Relaxed surfaces of ZrAuZn (P63/mmc)

Miller indices refer to the conventional cell with roughly a = 4.6 Å, c = 5.7 Å. A slab's termination, or an adsorbate's site, needn't be the most stable one. Unless it was free, the lattice is the bulk crystal's, which may come from another functional.

A (0001) slab (6 Au, 6 Zn and 6 Zr atoms), relaxed in r2SCAN with the first 9 atoms held:
18
Lattice="4.5661 0 0 -2.283 3.9544 0 0 0 31.0097" pbc="T T F"
Zr 0 0 11.866
Zn 2.283 1.318 13.322
Au 0 2.636 13.322
Zr 0 0 14.777
Au 2.283 1.318 16.233
Zn 0 2.636 16.233
Zr 0 0 17.688
Zn 2.283 1.318 19.143
Au 0 2.636 19.143
Zn 2.283 1.318 7.429
Au 0 2.636 7.667
Zr 0 0 8.777
Au 2.283 1.318 10.41
Zn 0 2.636 10.412
Zr 0 0 20.545
Zn 0 2.636 21.966
Au 2.283 1.318 22.445
Zr 0 0 23.336

A (0001) slab (12 Au, 12 Zn and 12 Zr atoms), relaxed in r2SCAN:
36
Lattice="4.5661 0 0 0 7.9087 0 0 0 32.4651" pbc="T T F"
Zr 0 7.898 7.84
Au 2.283 1.326 8.893
Zn 0 2.68 8.95
Zn 2.283 6.57 9.009
Au 0 5.288 9.078
Zr 2.283 3.919 10.264
Zr 0 0.028 10.516
Zn 2.283 1.346 11.873
Au 0 2.654 11.891
Zn 0 5.259 11.894
Au 2.283 6.582 11.868
Zr 0 0.008 13.341
Zr 2.283 3.956 13.343
Au 2.283 1.316 14.782
Zn 0 2.64 14.778
Au 0 5.283 14.78
Zn 2.283 6.595 14.783
Zr 2.283 3.957 16.205
Zr 0 7.906 16.26
Zn 2.283 1.314 17.687
Au 0 2.638 17.683
Zn 0 5.268 17.683
Au 2.283 6.58 17.685
Zr 2.283 3.946 19.125
Zr 0 7.907 19.122
Au 2.283 1.3 20.575
Zn 0 2.608 20.593
Au 0 5.281 20.597
Zn 2.283 6.604 20.571
Zr 2.283 3.927 21.949
Zr 0 0.035 22.201
Au 2.283 6.575 23.388
Zn 2.283 1.275 23.515
Zn 0 5.293 23.456
Au 0 2.628 23.572
Zr 2.283 3.966 24.625

A (10-12) slab (10 Au, 10 Zn and 10 Zr atoms), relaxed in r2SCAN:
30
Lattice="4.5661 0 0 0 9.8204 0 0 0 25.1583" pbc="T T F"
Zn 0 4.652 7.552
Au 2.283 9.596 7.695
Zr 0 1.633 7.946
Zr 2.283 6.524 7.97
Au 2.283 3.504 8.086
Zn 0 8.438 8.117
Au 0 6.335 9.748
Zn 2.283 1.559 9.853
Zr 0 3.43 10.285
Zr 2.283 8.353 10.267
Au 0 0.419 10.589
Zn 2.283 5.417 10.679
Au 2.283 3.223 12.138
Zn 0 8.13 12.145
Zr 2.283 0.267 12.579
Zr 0 5.177 12.579
Zn 0 2.224 13.013
Au 2.283 7.13 13.02
Zn 2.283 4.936 14.479
Au 0 0.114 14.57
Zr 2.283 2.001 14.891
Zr 0 6.924 14.873
Zn 2.283 8.795 15.305
Au 0 4.018 15.41
Zn 0 1.915 17.042
Au 2.283 6.849 17.072
Zr 2.283 3.83 17.189
Zr 0 8.721 17.212
Au 2.283 0.758 17.463
Zn 0 5.701 17.606

A (10-13) slab (24 Au, 24 Zn and 24 Zr atoms), relaxed in r2SCAN:
72
Lattice="4.5661 0 0 0 26.4291 0 0 0 25.4526" pbc="T T F"
Zr 0 0.16 7.781
Au 0 3.091 7.959
Au 2.283 16.293 7.976
Zn 0 14.994 8.2
Zn 2.283 1.852 8.37
Zr 2.283 4.799 8.55
Zr 0 18.063 8.455
Zn 2.283 7.808 8.649
Zn 0 21.065 8.603
Au 2.283 19.821 8.942
Au 0 6.575 9.053
Au 2.283 25.687 9.13
Zr 0 9.524 9.302
Au 0 12.547 9.315
Zr 2.283 22.78 9.292
Zn 2.283 11.273 9.644
Zr 2.283 14.18 9.827
Zn 0 24.726 10.003
Zr 0 1.285 10.238
Zn 2.283 17.544 10.311
Zn 0 4.332 10.416
Au 0 16.291 10.772
Au 2.283 3.103 10.935
Zr 0 19.346 11.017
Au 2.283 9.069 11.121
Au 0 22.329 11.058
Zr 2.283 6.109 11.168
Zn 0 7.954 11.799
Zr 0 10.951 11.799
Zn 0 13.957 11.847
Zn 2.283 21.216 11.755
Zr 2.283 24.186 11.884
Zn 2.283 0.742 12.057
Au 2.283 12.781 12.475
Zr 2.283 15.783 12.626
Au 0 25.972 12.624
Zr 0 2.561 12.826
Au 2.283 18.801 12.829
Au 0 5.563 12.978
Zn 0 17.602 13.395
Zn 2.283 4.387 13.606
Zr 0 20.588 13.568
Zr 2.283 7.393 13.654
Zn 2.283 10.39 13.653
Zn 0 23.557 13.698
Au 0 9.275 14.331
Zr 0 12.235 14.285
Au 2.283 22.444 14.395
Zr 2.283 25.428 14.435
Au 0 15.241 14.518
Au 2.283 2.053 14.681
Zn 2.283 14.012 15.037
Zn 0 0.8 15.141
Zr 2.283 17.059 15.214
Zn 2.283 20.047 15.45
Zr 0 4.164 15.626
Zn 0 7.071 15.808
Au 2.283 5.797 16.138
Zr 2.283 8.82 16.151
Zr 0 21.993 16.161
Au 0 19.086 16.323
Au 2.283 11.769 16.399
Au 0 24.953 16.511
Zn 0 10.536 16.803
Zn 2.283 23.709 16.85
Zr 0 13.545 16.903
Zr 2.283 0.281 16.997
Zn 0 16.492 17.083
Zn 2.283 3.35 17.253
Au 0 2.051 17.477
Au 2.283 15.253 17.493
Zr 2.283 18.184 17.672

A (11-24) slab (18 Au, 18 Zn and 18 Zr atoms), relaxed in r2SCAN:
54
Lattice="7.9087 0 0 0 10.83 0 0 0 24.8181" pbc="T T F"
Zn 1.387 2.816 7.615
Zn 6.522 8.231 7.615
Zr 0.058 0.042 7.654
Au 6.674 2.73 7.669
Zr 7.85 5.457 7.654
Au 1.235 8.145 7.669
Zn 5.24 0.663 8.53
Zn 2.668 6.078 8.53
Au 2.671 0.727 8.647
Au 5.238 6.142 8.647
Zr 4.033 3.358 8.728
Zr 3.876 8.773 8.728
Au 1.347 4.25 9.938
Au 6.562 9.665 9.938
Zr 7.892 1.553 10.022
Zn 6.589 4.311 9.99
Zr 0.017 6.968 10.022
Zn 1.319 9.726 9.99
Zn 2.648 2.35 11.169
Au 5.269 2.355 11.181
Zr 3.95 5.075 11.189
Au 2.64 7.77 11.181
Zn 5.26 7.765 11.169
Zr 3.958 10.49 11.189
Au 1.34 0.422 12.409
Zn 6.585 0.422 12.409
Zr 0 3.129 12.409
Zn 1.324 5.837 12.409
Au 6.569 5.837 12.409
Zr 0 8.544 12.409
Zr 3.958 1.183 13.629
Au 2.64 3.904 13.637
Zn 5.26 3.909 13.649
Zr 3.95 6.598 13.629
Zn 2.648 9.324 13.649
Au 5.269 9.319 13.637
Zn 1.319 1.948 14.828
Zr 0.017 4.706 14.796
Zn 6.589 7.363 14.828
Zr 7.892 10.121 14.796
Au 6.562 2.009 14.88
Au 1.347 7.424 14.88
Zr 3.876 2.901 16.09
Zr 4.033 8.316 16.09
Au 2.671 0.117 16.171
Au 5.238 5.532 16.171
Zn 5.24 0.181 16.288
Zn 2.668 5.596 16.288
Au 1.235 3.529 17.149
Au 6.674 8.944 17.149
Zr 0.058 0.802 17.164
Zn 6.522 3.443 17.203
Zr 7.85 6.217 17.164
Zn 1.387 8.858 17.203
